Relaxed structures: amorphous SiO2/HfO2 with an oxide layer of 50% Be and 50% Yb

Each slab has the added oxide between SiO2 below and HfO2 above. Learned potentials melted, quenched and relaxed it. DFT then relaxed only its middle, for up to 12 steps.

A slab (Be4Hf24O106Si24Yb4), relaxed in r2SCAN:
162
Lattice="10.5 0 0 0 10.5 0 0 0 28" pbc="T T F"
O 4.413 2.258 5.155
O 3.94 5.146 5.205
O 2.058 3.404 5.344
O 4.41 7.723 5.459
O 5.436 10.142 5.546
O 2.868 0.084 5.616
O 1.858 6.798 5.614
Si 3.628 3.621 5.689
O 9.622 7.086 5.663
O 7.02 7.79 5.821
Si 4.308 0.776 5.904
O 0.536 1.276 5.852
Si 3.434 6.524 5.941
O 0.703 9.109 6.033
Si 5.616 8.594 6.11
O 10.113 3.799 6.184
Si 0.883 2.815 6.273
O 7.891 5.193 6.294
Si 0.564 7.515 6.291
Si 8.194 6.815 6.415
Si 1.424 10.497 6.352
O 8.135 2.381 7.006
Si 8.693 3.921 6.958
O 3.928 3.719 7.278
O 4.317 1.161 7.495
O 3.536 6.479 7.551
O 5.439 8.671 7.727
O 1.507 2.741 7.789
O 0.491 7.145 7.887
O 1.609 0.13 7.974
O 6.822 0.281 8.023
O 8.406 7.182 7.995
Si 4.563 2.6 8.232
Si 7.302 1.797 8.29
O 6.127 2.892 8.33
O 8.848 4.271 8.518
Si 1.221 1.483 8.776
Si 9.74 7.282 8.934
Si 6.03 9.64 8.877
O 10.144 1.426 9.074
Si 3.712 6.631 9.155
O 2.376 5.836 9.579
O 7.146 8.845 9.649
O 3.945 2.927 9.698
O 7.819 1.805 9.809
O 5.15 6.077 9.752
O 3.474 8.106 9.787
O 10.12 5.771 9.996
O 4.949 10.165 9.96
Si 8.906 4.509 10.077
O 1.931 1.584 10.224
O 9.497 8.235 10.185
Si 9.309 1.743 10.434
O 7.394 4.756 10.515
Si 1.331 5.551 10.743
Si 2.808 2.812 10.874
O 9.571 3.311 10.908
Si 7.992 8.334 10.869
Si 4.135 9.085 10.91
O 1.664 4.007 11.041
Si 6.2 5.778 10.993
O 7.301 6.968 11.403
O 9.47 0.669 11.552
O 1.272 6.62 11.885
O 5.096 8.274 11.895
O 3.062 9.842 11.864
O 7.913 9.182 12.197
O 3.501 2.719 12.308
O 5.455 5.324 12.315
Be 1.973 7.007 13.182
Hf 8.83 0.117 13.399
Yb 6.415 8.313 13.473
Si 2.833 9.787 13.476
Be 3.44 2.136 13.782
O 1.827 8.527 13.8
O 2.753 5.879 13.923
O 2.459 0.806 13.979
O 10.016 1.461 14.032
Yb 4.455 4.522 13.96
O 7.046 0.304 14.221
O 4.302 9.535 14.226
O 4.875 2.428 14.467
O 7.547 3.551 14.619
O 10.364 6.283 14.583
O 9.136 9.068 14.595
O 2.459 3.308 14.695
O 7.215 6.505 14.711
Hf 1.005 1.859 15.129
Hf 8.733 5.065 15.081
O 10.413 3.737 15.245
Hf 1.429 5.088 15.286
Hf 6.595 2.031 15.39
Hf 0.269 8.265 15.554
Be 6.031 6.682 15.688
O 5.788 8.283 15.703
Si 4.651 9.502 15.857
O 0.805 10.2 15.918
O 5.076 5.536 16.087
O 1.681 6.879 16.27
O 5.557 0.244 16.425
Yb 7.743 9.493 16.527
O 8.285 1.155 16.553
O 3.342 9.357 16.72
O 9.358 7.966 16.895
O 8.884 5.22 17.013
O 1.623 1.79 17.064
O 6.056 3.031 17.171
O 1.4 4.627 17.391
Hf 1.761 10.228 17.74
Be 10.165 4.643 17.863
Hf 5.138 4.769 17.951
O 7.176 8.3 18.113
O 1.134 8.479 18.181
Yb 5.121 1.44 18.305
Hf 1.734 6.625 18.279
Hf 8.875 1.632 18.391
O 3.763 3.292 18.425
Hf 8.402 6.874 18.36
O 10.158 3.224 18.499
Hf 1.824 2.928 18.605
O 10.405 0.466 18.785
O 6.815 5.569 18.776
O 3.53 5.873 18.774
O 3.213 0.616 18.866
O 7.078 0.737 18.877
O 10.381 5.922 18.88
O 1.672 1.829 20.476
O 5.173 1.827 20.474
O 8.674 1.827 20.474
O 1.672 7.08 20.484
O 5.172 7.078 20.479
O 8.677 7.077 20.482
O 1.675 4.554 20.676
O 5.173 4.553 20.675
O 8.676 4.552 20.674
O 1.675 9.802 20.673
O 5.175 9.801 20.671
O 8.678 9.8 20.674
Hf 3.425 0.416 20.959
Hf 6.927 0.415 20.958
Hf 10.426 0.416 20.96
Hf 3.424 5.668 20.967
Hf 6.926 5.665 20.965
Hf 10.425 5.668 20.968
Hf 1.674 3.08 22.062
Hf 5.174 3.078 22.06
Hf 8.675 3.078 22.06
Hf 1.675 8.332 22.066
Hf 5.175 8.331 22.063
Hf 8.677 8.33 22.064
O 3.427 1.785 22.43
O 6.925 1.786 22.428
O 10.422 1.784 22.433
O 3.43 7.037 22.438
O 6.922 7.037 22.433
O 10.423 7.035 22.442
O 3.423 4.226 22.49
O 6.925 4.226 22.488
O 10.425 4.225 22.49
O 3.424 9.479 22.486
O 6.926 9.478 22.485
O 10.427 9.477 22.489

A slab (Be4Hf24O106Si24Yb4), relaxed in r2SCAN:
162
Lattice="10.5 0 0 0 10.5 0 0 0 28" pbc="T T F"
O 0.461 9.756 5.002
O 0.655 1.933 5.108
O 9.621 7.134 5.197
O 3.019 0.403 5.435
O 9.746 4.379 5.501
Si 1.363 0.512 5.611
Si 9.87 8.713 5.696
O 8.379 9.39 5.686
Si 10.28 2.947 6.092
Si 9.252 5.818 6.145
O 5.738 10.232 6.115
Si 4.124 10.233 6.492
O 8.962 2.128 6.63
O 7.651 5.815 6.551
O 4.944 6.432 6.629
O 3.642 8.702 6.553
Si 7.14 9.61 6.743
O 2.16 6.698 7.092
O 0.056 8.493 7.149
O 1.25 0.537 7.228
Si 6.43 6.566 7.343
Si 3.674 7.267 7.264
O 0.745 3.134 7.408
O 6.796 8.162 7.406
O 10.139 5.967 7.502
Si 0.728 7.141 7.744
O 7.773 0.113 7.856
O 4.055 0.388 7.986
Si 8.644 1.46 8.082
Si 0.999 1.764 8.265
O 10.061 1.29 8.88
O 6.143 5.999 8.865
O 3.961 7.389 8.859
O 7.859 2.508 9.076
Si 3.137 0.388 9.341
O 2.222 1.75 9.302
O 0.947 7.333 9.33
O 2.115 9.656 9.653
Si 4.958 6.534 9.851
Si 1.248 8.504 10.389
O 4.192 0.427 10.521
O 4.078 5.414 10.52
Si 7.653 2.358 10.676
O 6.706 1.06 10.82
O 5.659 7.489 10.996
O 10.356 8.98 11.062
O 7.029 3.645 11.43
O 9.012 2.006 11.498
Si 5.371 0.604 11.561
O 2.059 7.827 11.659
O 7.934 8.45 11.916
Si 6.356 8.266 12.213
Si 9.505 8.398 12.331
Yb 3.183 5.497 12.36
O 5.673 9.739 12.387
O 2.915 3.341 12.465
O 9.871 6.787 12.522
O 4.949 1.663 12.7
Be 4.358 3.054 12.693
Si 9.611 2.443 12.917
Si 6.687 4.223 12.929
O 0.662 2.107 13.004
O 5.076 4.391 12.961
O 1.172 4.824 12.95
O 2.978 10.004 13.047
Si 2.676 8.462 13.05
O 9.358 4.022 13.186
O 3.909 7.399 13.19
Si 10.213 5.423 13.347
O 7.424 5.572 13.269
Si 1.782 3.132 13.627
O 9.798 9.301 13.633
O 6.292 7.724 13.785
O 8.918 1.496 14.144
O 6.953 3.118 14.108
Be 7.406 6.691 14.211
Yb 4.218 0.431 14.437
O 1.827 8.145 14.428
O 2.745 2.042 14.56
Be 9.621 10.413 14.666
O 3.14 5.458 14.795
O 6.354 0.664 14.915
Si 7.447 1.85 14.941
O 10.309 5.931 14.9
Hf 4.385 6.932 15.146
O 1.127 3.584 15.163
O 8.227 7.367 15.284
Be 9.67 7.188 15.509
O 4.633 8.945 15.475
Yb 6.825 9.038 15.536
O 8.583 10.187 15.818
O 0.458 0.276 15.989
Hf 1.72 9.124 16.133
Yb 1.525 5.503 16.154
O 5.84 5.978 16.176
O 2.955 0.22 16.307
Hf 1.804 2.097 16.371
O 7.778 2.264 16.504
O 0.13 7.881 16.63
O 3.002 7.224 16.77
O 3.805 2.212 17.137
Hf 9.184 0.653 17.392
O 10.43 2.386 17.377
O 6.816 7.992 17.454
O 2.052 4.019 17.729
O 10.367 5.549 17.906
Hf 6.634 5.909 17.944
O 7.059 0.412 17.981
O 2.196 9.346 18.218
Hf 3.597 0.404 18.256
O 5.481 4.142 18.347
O 8.024 4.291 18.322
Hf 6.859 2.526 18.399
Hf 10.26 7.524 18.585
Hf 3.462 7.808 18.644
O 9.169 9.451 18.554
Hf 3.63 3.378 18.699
Hf 9.945 3.776 18.654
O 4.857 9.389 18.782
Hf 7.058 9.178 18.902
O 2.17 1.604 19.042
O 5.13 6.68 19.129
O 5.06 1.696 19.197
O 8.691 1.92 19.154
O 1.676 6.938 19.207
O 8.45 6.904 19.171
O 3.406 2.918 20.764
O 6.908 2.919 20.765
O 10.409 2.916 20.767
O 3.41 8.168 20.762
O 6.912 8.169 20.761
O 10.412 8.169 20.761
O 3.408 0.391 20.957
O 6.911 0.393 20.959
O 10.409 0.39 20.961
O 3.41 5.641 20.96
O 6.907 5.641 20.959
O 10.406 5.641 20.961
Hf 1.658 1.505 21.249
Hf 5.16 1.505 21.246
Hf 8.66 1.506 21.25
Hf 1.658 6.755 21.245
Hf 5.159 6.756 21.246
Hf 8.656 6.755 21.247
Hf 3.408 4.168 22.349
Hf 6.906 4.168 22.349
Hf 3.408 9.419 22.347
Hf 6.91 9.419 22.347
Hf 10.409 9.416 22.348
Hf 10.407 4.169 22.351
O 1.659 2.873 22.722
O 5.158 2.872 22.719
O 8.66 2.874 22.722
O 1.658 8.123 22.716
O 5.161 8.124 22.717
O 8.659 8.124 22.718
O 1.659 0.064 22.774
O 5.158 0.065 22.771
O 8.658 0.065 22.776
O 1.658 5.314 22.772
O 5.158 5.315 22.774
O 8.655 5.314 22.775

A slab (Be4Hf24O106Si24Yb4), relaxed in r2SCAN:
162
Lattice="10.5 0 0 0 10.5 0 0 0 28" pbc="T T F"
O 3.448 8.718 5.017
O 6.03 9.548 5.147
O 0.634 7.739 5.172
O 8.596 8.468 5.505
O 4.009 0.845 5.613
Si 2.166 7.961 5.743
Si 4.506 9.771 5.728
O 7.993 0.663 5.778
O 9.42 3.087 5.897
Si 7.485 9.611 5.92
O 9.349 5.873 5.988
O 2.666 6.396 5.969
O 3.148 3.468 6.081
Si 9.773 7.464 6.061
O 10.472 0.589 6.163
Si 9.185 1.55 6.456
Si 3.411 1.947 6.676
Si 9.834 4.478 6.702
Si 2.521 4.906 6.677
O 0.948 4.583 6.851
O 1.863 9.152 6.857
Si 1.078 0.036 7.219
O 2.069 1.305 7.334
O 4.611 9.432 7.326
O 7.209 9.273 7.482
O 10.144 7.732 7.638
O 4.399 2.02 7.973
O 3.348 5.159 8.034
O 8.902 1.745 8.057
O 9.188 4.302 8.191
Si 5.838 8.989 8.28
O 0.243 10.16 8.558
O 5.655 7.423 8.669
Si 0.004 8.616 8.988
Si 9.39 2.934 9.064
O 0.378 2.641 9.519
Si 4.047 1.935 9.569
Si 3.357 4.816 9.632
O 5.959 9.616 9.746
O 1.365 8.209 9.781
O 2.708 1.196 9.994
O 4.067 3.47 10.03
O 9.331 8.731 10.138
Si 5.072 7.253 10.179
O 5.449 1.531 10.294
Be 1.217 1.612 10.349
O 8.383 3.215 10.345
O 4.29 5.876 10.398
O 1.969 4.779 10.463
O 3.912 8.353 10.458
O 7.93 0.458 10.644
Si 6.335 0.31 10.737
O 0.075 0.458 11.025
Si 2.394 8.33 11.029
Si 9.219 10.076 11.061
O 6.222 7.188 11.329
O 10.221 4.687 11.607
Si 8.8 3.959 11.7
Si 1.215 4.08 11.709
O 1.311 2.471 11.918
O 2.139 7.101 11.998
O 2.407 9.643 12.07
O 7.797 5.139 12.172
O 5.96 0.016 12.311
Si 6.774 6.33 12.589
O 9.091 9.898 12.707
O 9.024 2.78 12.878
Yb 0.175 1.042 13.031
O 5.466 5.332 13.077
O 1.749 4.601 13.192
Yb 3.276 6.107 13.294
O 5.353 2.489 13.383
Si 5.45 0.853 13.61
Si 2.819 9.678 13.636
O 7.209 7.394 13.711
O 3.921 0.343 13.995
Si 5.615 3.962 14.039
O 3.307 8.242 14.254
Yb 7.982 9.252 14.395
O 1.421 10.169 14.365
Be 1.046 5.096 14.528
O 7.081 3.983 14.687
O 6.434 0.449 14.82
Hf 8.795 3.068 14.85
O 1.983 6.218 15.013
O 9.601 1.178 15.084
O 4.452 4.332 15.11
O 10.254 4.393 15.209
O 9.879 8.428 15.204
Be 2.446 7.583 15.425
Be 0.449 9.512 15.366
O 2.614 8.294 16.79
O 8.344 9.709 16.833
O 8.625 2.849 16.896
O 0.502 9.84 16.92
O 6.031 2.776 16.987
O 8.608 6.147 16.978
O 5.878 6.308 17.032
Yb 4.782 1.061 17.064
Hf 4.831 4.447 17.086
Hf 9.726 0.97 17.203
O 0.563 2.617 17.161
O 0.525 6.279 17.172
Hf 9.665 7.888 17.175
O 5.488 9.505 17.182
Hf 9.977 4.537 17.372
O 3.491 3.07 17.592
Hf 4.519 7.759 17.61
O 3.497 5.846 17.709
O 2.997 0.667 18.146
Hf 7.279 6.185 18.535
Hf 1.879 9.575 18.49
Hf 7.107 9.701 18.484
Hf 1.913 2.444 18.556
Hf 7.271 2.747 18.557
Hf 1.873 6.412 18.611
O 8.342 0.969 18.662
O 8.304 7.992 18.696
O 8.504 4.446 18.828
O 0.93 4.459 18.947
O 0.581 0.829 19.012
O 5.857 0.984 18.951
O 5.905 4.464 18.969
O 0.506 8.031 18.958
O 5.88 7.878 19.092
O 3.167 8.053 19.12
O 1.776 2.705 20.661
O 7.026 2.695 20.662
O 1.778 6.193 20.655
O 7.027 6.197 20.659
O 1.778 9.696 20.66
O 7.028 9.691 20.661
O 9.752 6.197 20.849
O 4.5 2.694 20.854
O 9.748 2.699 20.852
O 4.502 6.194 20.852
O 4.502 9.693 20.852
O 9.754 9.7 20.854
Hf 5.617 0.944 21.145
Hf 0.366 0.95 21.144
Hf 0.369 4.448 21.142
Hf 5.617 4.446 21.144
Hf 0.369 7.946 21.139
Hf 5.62 7.944 21.145
Hf 3.032 2.696 22.243
Hf 8.282 2.696 22.245
Hf 3.033 6.194 22.24
Hf 8.285 6.195 22.242
Hf 3.033 9.693 22.242
Hf 8.284 9.694 22.243
O 6.989 0.945 22.615
O 1.739 0.952 22.614
O 6.992 4.449 22.615
O 1.741 4.452 22.617
O 1.741 7.945 22.611
O 6.992 7.946 22.618
O 4.179 0.943 22.667
O 9.43 0.947 22.67
O 4.182 4.445 22.668
O 9.433 4.447 22.668
O 4.182 7.944 22.668
O 9.434 7.945 22.664

A slab (Be4Hf24O106Si24Yb4), relaxed in r2SCAN:
162
Lattice="10.5 0 0 0 10.5 0 0 0 28" pbc="T T F"
O 6.463 9.793 5.226
O 0.962 0.732 5.279
O 8.982 10.395 5.287
O 3.79 0.089 5.507
O 9.45 2.54 5.527
O 8.366 7.775 5.464
O 7.145 3.904 5.607
O 9.337 5.275 5.837
Si 7.912 9.303 5.805
Si 9.97 1.032 5.887
O 4.889 5.607 5.91
O 4.597 8.189 5.954
Si 2.286 0.317 6.143
O 4.737 3.018 6.15
Si 5.062 9.721 6.064
Si 8.681 3.822 6.174
Si 5.747 4.28 6.341
Si 9.066 6.73 6.519
Si 4.341 6.861 6.815
O 0.046 7.358 6.849
O 1.889 9.407 6.855
O 2.49 1.681 7.017
O 2.732 6.909 7.16
Si 3.699 2.698 7.34
Si 1.471 7.931 7.412
O 7.829 9.237 7.439
O 9.979 0.842 7.503
O 5.452 10.163 7.603
O 8.748 3.639 7.794
O 8.011 6.479 7.778
O 3.157 4.156 7.88
O 6.177 4.528 7.892
O 5.326 6.929 8.124
O 0.675 4.201 8.518
Si 6.609 5.971 8.499
Si 6.807 9.943 8.493
O 4.516 2.015 8.558
O 7.672 0.8 8.881
Si 9.297 0.849 8.967
O 1.188 8.158 9.002
Si 9.706 3.779 9.092
Si 2.084 3.868 9.183
O 2.387 2.165 9.654
O 9.78 2.246 9.719
O 9.832 10.025 9.72
O 6.366 9.335 9.909
Si 4.023 1.901 10.046
O 6.696 5.833 10.068
O 9.406 4.86 10.232
Si 0.195 8.715 10.154
O 9.706 7.524 10.645
O 4.358 0.478 10.664
O 1.742 4.059 10.787
Be 1.497 2.505 10.931
O 4.485 3.178 10.927
Si 5.304 9.693 11.098
O 4.358 8.389 11.203
Si 9.524 6.048 11.383
O 1.139 9.252 11.369
Be 6.927 5.456 11.483
O 3.719 5.784 11.523
O 1.256 1.479 11.951
Si 4.342 4.359 12.057
O 8.17 5.858 12.247
Si 3.906 7.236 12.247
O 0.28 5.968 12.404
O 5.844 4.845 12.532
O 6.038 10.086 12.459
Si 1.331 10.438 12.475
O 2.64 7.715 13.102
O 2.849 10.413 13.125
O 3.376 3.753 13.214
O 5.016 7.174 13.458
Yb 1.218 4.396 13.625
O 0.201 10.149 13.597
Be 5.946 5.986 13.705
Yb 0.623 7.717 13.849
Si 6.306 0.442 13.87
O 5.215 1.667 13.888
O 7.838 0.879 14.003
Hf 3.189 1.725 13.984
O 9.621 3.663 13.991
O 1.411 2.436 14.481
Yb 9.814 1.472 14.569
O 9.167 7.031 14.628
Yb 3.755 8.823 14.748
Hf 8.688 5.049 14.99
O 6.724 5.796 14.975
O 1.312 5.979 14.988
O 5.779 9.877 15.042
O 1.732 8.659 15.494
O 3.152 0.629 15.62
Be 8.732 7.876 15.781
O 7.827 3.962 16.489
O 4.654 7.72 16.517
O 10.188 0.709 16.556
O 9.994 5.061 16.567
O 7.412 8.074 16.581
O 7.509 1.012 16.848
O 5.2 4.432 16.822
O 9.947 8.103 16.774
Hf 6.13 6.251 16.897
Hf 0.966 6.461 16.962
Hf 1.008 9.731 17.114
Hf 6.316 9.861 17.114
O 5.045 1.058 17.185
Si 3.414 1.181 17.167
Hf 6.403 2.696 17.314
O 2.961 2.708 17.398
O 2.596 5.731 17.754
O 2.573 0.08 17.977
O 1.82 8.07 17.999
O 7.703 6.138 18.19
Hf 9.03 1.017 18.311
Hf 3.817 4.262 18.32
Hf 9.073 4.358 18.293
Hf 3.737 7.822 18.388
Hf 8.757 7.937 18.436
O 7.799 9.708 18.532
O 5.105 9.297 18.637
O 7.803 2.731 18.695
O 10.263 2.739 18.712
O 4.987 6.213 18.739
O 10.269 6.23 18.768
O 10.303 9.762 18.787
O 5.222 2.939 18.892
O 3.873 0.952 20.446
O 9.126 0.957 20.432
O 9.126 4.453 20.432
O 3.876 7.939 20.446
O 9.128 7.951 20.43
O 3.874 4.441 20.453
O 1.151 0.954 20.642
O 6.397 0.953 20.63
O 1.152 4.452 20.645
O 6.399 4.451 20.636
O 6.4 7.95 20.626
O 1.154 7.954 20.637
Hf 0.035 2.704 20.924
Hf 5.279 2.701 20.932
Hf 0.037 6.204 20.92
Hf 5.281 6.199 20.931
Hf 0.038 9.703 20.921
Hf 5.283 9.7 20.923
Hf 2.619 0.949 22.033
Hf 7.867 0.954 22.015
Hf 2.617 4.448 22.037
Hf 7.87 4.454 22.017
Hf 2.618 7.949 22.031
Hf 7.87 7.953 22.012
O 3.91 2.694 22.41
O 9.157 2.707 22.389
O 3.909 6.198 22.405
O 9.158 6.207 22.384
O 3.91 9.695 22.394
O 6.719 9.703 22.445
O 9.157 9.704 22.382
O 1.466 2.701 22.461
O 6.718 2.703 22.451
O 1.466 6.204 22.457
O 6.719 6.207 22.451
O 1.467 9.701 22.459

A slab (Be4Hf24O106Si24Yb4), relaxed in r2SCAN:
162
Lattice="10.5 0 0 0 10.5 0 0 0 29" pbc="T T F"
O 3.967 4.629 5.423
O 3.258 1.998 5.658
O 1.226 3.705 5.714
O 4.621 7.228 5.756
Si 2.859 3.557 6.018
O 6.643 5.344 6.086
Si 5.016 5.669 6.17
O 6.356 9.007 6.42
O 9.648 1.973 6.487
O 9.304 4.615 6.466
O 8.404 7.239 6.524
O 3.869 9.921 6.475
O 8.76 9.915 6.647
Si 10.417 3.417 6.697
Si 4.815 8.59 6.69
Si 3.644 0.997 6.905
Si 8.084 5.656 6.851
Si 7.81 8.662 7.052
Si 8.967 0.831 7.435
O 5.014 1.647 7.494
O 2.965 3.715 7.629
O 4.716 5.544 7.748
O 2.458 1.23 8.047
O 7.546 1.38 7.993
O 0.539 3.223 8.215
O 4.599 8.04 8.219
O 2.336 6.853 8.403
O 8.011 5.58 8.479
Si 6.07 1.26 8.641
Si 2.073 2.758 8.582
Si 3.93 6.607 8.646
O 9.85 0.458 8.73
O 7.625 8.585 8.685
O 5.637 10.237 9.009
O 10.43 6.488 9.203
O 0.984 8.976 9.295
Si 1.256 7.376 9.517
Si 9.106 5.725 9.711
Si 6.611 9.221 9.749
Si 0.114 10.171 9.914
O 5.941 2.138 9.98
O 2.447 2.817 10.159
O 4.091 6.324 10.207
O 9.459 4.368 10.553
O 6.089 7.988 10.625
O 1.017 0.745 10.687
O 8.415 6.681 10.805
O 7.29 10.252 10.832
O 1.755 7.211 11.028
O 9.713 9.57 11.145
Si 2.258 1.58 11.188
O 4.906 4.149 11.248
O 3.479 0.485 11.302
Be 3.106 6.666 11.313
Si 5.944 2.913 11.393
Si 7.147 7.215 11.569
O 7.354 3.529 11.785
Si 8.975 3.602 11.919
Be 4.932 0.59 11.982
Si 8.369 9.819 11.975
O 9.527 2.153 12.205
Si 4.983 5.302 12.366
O 6.377 6.112 12.391
Be 3.417 9.924 12.498
O 5.34 1.93 12.564
O 7.749 8.368 12.586
O 2.134 2.092 12.746
O 3.731 6.276 12.693
O 4.908 9.74 12.694
O 8.192 0.181 13.302
O 9.319 4.487 13.3
Be 9.29 1.356 13.55
O 2.467 10.156 13.738
O 5.028 4.509 13.804
Si 1.625 1.14 14.044
O 0.108 0.879 14.208
Yb 6.366 9.267 14.194
Hf 4.047 2.95 14.596
Si 9.248 3.981 14.833
O 8.557 2.472 14.917
O 2.729 7.74 14.86
Yb 4.083 6.203 15.004
O 6.072 7.31 15.008
O 2.476 1.848 15.205
Si 2.94 9.275 15.158
O 4.502 9.632 15.45
O 3.144 4.381 15.622
O 5.465 2.347 15.723
O 8.277 4.935 15.778
O 0.013 4.109 15.855
O 7.025 10.264 15.866
Hf 7.159 1.645 16.273
O 2.024 9.871 16.327
Hf 7.045 6.381 16.43
O 5.504 5.282 16.723
Yb 1.828 3.88 17.28
Yb 5.442 9.526 17.44
Hf 9.278 4.187 17.702
O 6.798 7.893 17.732
O 7.512 3.065 17.797
O 3.694 7.918 17.827
O 0.088 2.622 17.865
O 3.571 2.68 17.897
O 0.397 8.239 17.972
O 6.432 0.826 18.076
Hf 2.116 9.243 18.173
Hf 4.958 4.113 18.282
O 8.153 5.797 18.287
O 0.342 5.279 18.434
O 3.276 5.165 18.527
O 3.914 10.354 18.681
O 1.576 0.334 19.3
O 8.884 0.565 19.434
Hf 0.117 7.019 19.384
Hf 3.401 1.544 19.517
Hf 7.377 1.803 19.503
O 5.588 5.603 19.518
Hf 3.863 6.851 19.49
Hf 7.11 7.032 19.532
Hf 0.056 1.609 19.553
O 5.345 2.739 19.895
O 1.993 7.815 19.945
O 1.848 2.793 20.04
O 8.957 3.114 19.972
O 8.891 7.863 20.03
O 5.425 8.142 20.012
O 0.154 1.652 21.63
O 3.658 1.653 21.635
O 7.155 1.655 21.633
O 0.156 6.902 21.631
O 3.658 6.903 21.633
O 7.151 6.903 21.635
O 0.158 4.178 21.826
O 3.659 4.18 21.826
O 7.153 4.181 21.828
O 0.156 9.43 21.826
O 3.659 9.43 21.827
O 7.154 9.431 21.825
Hf 1.908 3.064 22.113
Hf 5.406 3.063 22.118
Hf 8.905 3.064 22.115
Hf 1.906 8.315 22.112
Hf 5.406 8.313 22.116
Hf 8.905 8.315 22.115
Hf 0.157 0.402 23.215
Hf 3.659 0.399 23.218
Hf 7.157 0.4 23.217
Hf 0.157 5.65 23.214
Hf 3.658 5.649 23.217
Hf 7.155 5.649 23.219
O 1.902 1.695 23.587
O 5.41 1.694 23.593
O 8.908 1.694 23.59
O 1.909 4.502 23.641
O 5.404 4.499 23.648
O 8.906 4.5 23.641
O 1.903 6.944 23.584
O 5.406 6.942 23.591
O 8.908 6.941 23.585
O 1.909 9.754 23.639
O 5.407 9.751 23.644
O 8.905 9.752 23.641

A slab (Be4Hf24O106Si24Yb4), relaxed in r2SCAN:
162
Lattice="10.5 0 0 0 10.5 0 0 0 29" pbc="T T F"
O 2.502 4.258 5.381
O 5.231 5.897 5.603
O 10.445 3.09 5.799
Si 3.899 4.96 6.03
O 7.493 2.953 6.224
O 7.966 6.501 6.259
Si 1.437 3.488 6.394
O 4.702 3.563 6.358
Si 9.06 3.06 6.739
Si 6.396 6.218 6.747
O 0.376 6.528 6.772
O 3.147 6.063 7.003
O 2.119 2.193 7.058
Si 6.14 3.351 7.107
Si 9.309 6.097 7.142
O 9.16 4.525 7.384
O 5.918 7.503 7.602
O 6.425 4.864 7.684
Si 1.668 5.991 7.693
O 9.197 1.808 7.773
O 1.319 4.409 7.753
O 5.834 2.175 8.177
O 9.958 9.346 8.342
O 5.696 10.062 8.341
O 3.481 0.656 8.422
Si 2.323 1.757 8.61
O 9.209 6.753 8.591
Si 5.029 0.92 8.841
Si 6.169 8.598 8.762
Be 8.739 10.178 8.787
O 7.749 8.847 8.953
O 0.892 1.212 9.132
O 1.892 6.64 9.173
Si 9.299 8.191 9.227
Si 9.854 1.72 9.255
O 3.031 2.932 9.526
O 8.902 0.636 9.938
O 4.585 5.215 9.887
O 9.729 3.145 9.993
O 5.721 7.795 10.072
O 5.223 1.012 10.42
Si 3.651 4.031 10.55
O 10.45 5.499 10.722
Si 1.43 6.125 10.716
Si 4.983 6.547 10.759
O 9.551 8.219 10.779
Si 9.511 4.256 11.136
O 2.393 4.862 11.181
O 7.963 4.728 11.327
O 3.657 7.237 11.297
O 4.613 3.256 11.645
Si 5.065 1.673 11.875
O 1.352 7.328 11.91
O 5.764 6.023 12.067
Yb 10.153 9.193 12.43
O 3.743 1.069 12.56
O 6.467 1.333 12.631
O 9.903 3.61 12.56
Si 7.18 5.41 12.584
Si 2.843 7.541 12.659
O 1.139 0.246 12.847
O 3.111 9.109 12.937
O 8.048 6.705 13.046
O 9.164 0.681 13.151
Si 2.707 0.122 13.333
O 7.432 9.363 13.327
Be 0.096 1.249 13.497
Si 7.565 0.503 13.563
O 6.701 4.418 13.772
O 3.13 6.449 13.784
Si 10.285 3.719 14.138
Si 7.993 7.979 14.067
O 9.577 8.345 14.322
O 0.635 2.373 14.365
O 0.236 5.187 14.587
Yb 4.617 4.994 14.667
O 2.745 0.643 14.88
O 7.308 1.077 15.057
O 4.962 2.668 15.248
O 8.95 3.738 15.185
O 2.174 8.392 15.202
O 7.128 7.558 15.31
Be 2.815 6.916 15.449
Hf 6.986 3.126 15.519
Be 9.604 5.166 15.633
O 2.904 4.31 15.698
O 5.001 9.656 15.763
O 4.354 6.653 15.906
Hf 3.063 2.408 16.068
Yb 0.328 7.896 16.187
O 6.135 4.716 16.423
Hf 2.95 9.727 16.449
O 1.793 6.41 16.599
Hf 5.682 7.97 16.593
O 9.404 6.166 16.701
Yb 5.965 0.533 17.148
O 1.074 9.748 17.227
O 3.706 0.955 17.402
O 7.218 2.383 17.4
O 1.435 2.84 17.391
Hf 2.144 4.81 17.711
O 3.923 8.605 17.73
O 6.969 9.213 17.721
O 3.951 3.418 17.877
Hf 5.351 4.904 18.233
Si 9.776 6.255 18.325
O 10.489 7.734 18.319
O 5.883 6.844 18.388
O 0.326 5.03 18.601
O 3.567 5.827 18.812
O 9.789 0.956 18.935
O 8.402 6.327 19.137
O 5.63 1.234 19.243
Hf 0.425 9.727 19.156
Hf 0.418 2.551 19.28
Hf 3.583 1.925 19.373
Hf 7.409 2.333 19.43
Hf 7.416 8.066 19.396
O 1.853 0.94 19.494
Hf 3.871 7.734 19.471
O 6.055 3.838 19.741
O 9.082 3.369 19.854
O 2.248 3.495 19.856
O 2.197 8.788 19.883
O 9.057 9.102 19.922
O 5.565 8.749 19.995
O 0.394 2.356 21.523
O 3.891 2.356 21.523
O 7.394 2.358 21.522
O 0.395 7.606 21.525
O 3.893 7.606 21.526
O 7.396 7.607 21.525
O 0.4 4.883 21.72
O 3.898 4.883 21.719
O 7.399 4.885 21.717
O 0.398 10.132 21.719
O 3.897 10.132 21.719
O 7.398 10.133 21.716
Hf 2.148 3.768 22.009
Hf 5.648 3.769 22.007
Hf 9.148 3.77 22.007
Hf 2.147 9.018 22.011
Hf 5.647 9.02 22.008
Hf 9.147 9.02 22.009
Hf 0.398 1.105 23.107
Hf 3.898 1.105 23.108
Hf 7.399 1.106 23.106
Hf 0.4 6.354 23.11
Hf 3.9 6.353 23.11
Hf 7.4 6.354 23.109
O 2.144 2.398 23.482
O 5.645 2.399 23.478
O 9.145 2.399 23.479
O 2.151 5.206 23.534
O 5.651 5.208 23.533
O 9.149 5.208 23.533
O 2.145 7.648 23.485
O 5.646 7.649 23.481
O 9.148 7.649 23.483
O 2.149 10.457 23.533
O 5.65 10.458 23.532
O 9.148 10.457 23.533
